Relaxed structures: P42/mnm IrO2(101) on Fm-3m Li2O(111)

3 cells of IrO2(101) on 8 of Li2O(111), with [10-1] along [1-21]; the film is strained by +2.1% and −3.7% in the plane and +0.7% along its normal. The learned potential PET-MAD placed the film on the substrate, for up to three pairs of terminations. DFT then relaxed up to 6 Å on each side of the interface, with the rest of the substrate held and the rest of the film rigid, and the same atoms of each slab alone.

The strained slab of P42/mnm IrO2(101) alone (30 Ir and 60 O atoms), relaxed in r2SCAN+rVV10:
90
Lattice="0 5.5906 0 -12.9109 0 0 0 0 25.6" pbc="T T F"
O -9.211 1.555 6.812
O -4.907 1.555 6.812
O -0.604 1.555 6.812
O -9.616 4.351 6.812
O -5.312 4.351 6.812
O -1.009 4.351 6.812
Ir -12.747 0.036 7.606
Ir -8.443 0.036 7.606
Ir -4.139 0.036 7.606
Ir -10.384 2.831 7.606
Ir -6.08 2.831 7.606
Ir -1.777 2.831 7.606
O -11.365 1.213 8.396
O -7.061 1.213 8.396
O -2.757 1.213 8.396
O -11.766 4.008 8.395
O -7.462 4.008 8.395
O -3.158 4.009 8.396
O -9.638 2.564 9.399
O -5.334 2.564 9.399
O -1.031 2.564 9.399
O -9.188 5.359 9.399
O -4.884 5.359 9.399
O -0.581 5.359 9.399
Ir -10.509 0.975 10.185
Ir -6.206 0.975 10.185
Ir -1.902 0.975 10.185
Ir -12.62 3.77 10.185
Ir -8.317 3.77 10.185
Ir -4.013 3.77 10.185
O -11.783 2.177 11.026
O -7.479 2.177 11.026
O -3.175 2.177 11.026
O -11.347 4.973 11.026
O -7.044 4.973 11.026
O -2.74 4.973 11.026
O -9.63 0.77 11.974
O -5.326 0.77 11.974
O -1.023 0.77 11.974
O -9.196 3.565 11.974
O -4.893 3.565 11.974
O -0.589 3.565 11.974
Ir -12.64 1.975 12.803
Ir -8.336 1.975 12.803
Ir -4.033 1.975 12.803
Ir -10.49 4.771 12.803
Ir -6.186 4.771 12.803
Ir -1.882 4.771 12.803
O -11.759 0.387 13.637
O -7.455 0.387 13.637
O -3.152 0.387 13.637
O -11.37 3.181 13.636
O -7.066 3.181 13.636
O -2.763 3.181 13.636
O -9.208 1.75 14.576
O -4.905 1.75 14.576
O -0.601 1.75 14.576
O -9.621 4.545 14.576
O -5.317 4.545 14.576
O -1.013 4.545 14.576
Ir -12.661 0.16 15.42
Ir -8.357 0.16 15.42
Ir -4.054 0.16 15.42
Ir -10.472 2.956 15.42
Ir -6.168 2.956 15.42
Ir -1.864 2.956 15.42
O -11.35 1.365 16.219
O -7.046 1.365 16.219
O -2.742 1.365 16.219
O -11.779 4.163 16.221
O -7.475 4.163 16.221
O -3.172 4.163 16.221
O -9.605 2.712 17.201
O -5.302 2.712 17.201
O -0.998 2.712 17.201
O -9.229 5.508 17.198
O -4.926 5.508 17.198
O -0.622 5.508 17.198
Ir -10.611 1.109 18.014
Ir -6.308 1.109 18.014
Ir -2.004 1.109 18.014
Ir -12.525 3.904 18.014
Ir -8.222 3.904 18.014
Ir -3.918 3.904 18.014
O -11.77 2.38 18.848
O -7.466 2.38 18.848
O -3.162 2.38 18.848
O -11.371 5.176 18.846
O -7.067 5.176 18.846
O -2.763 5.176 18.846
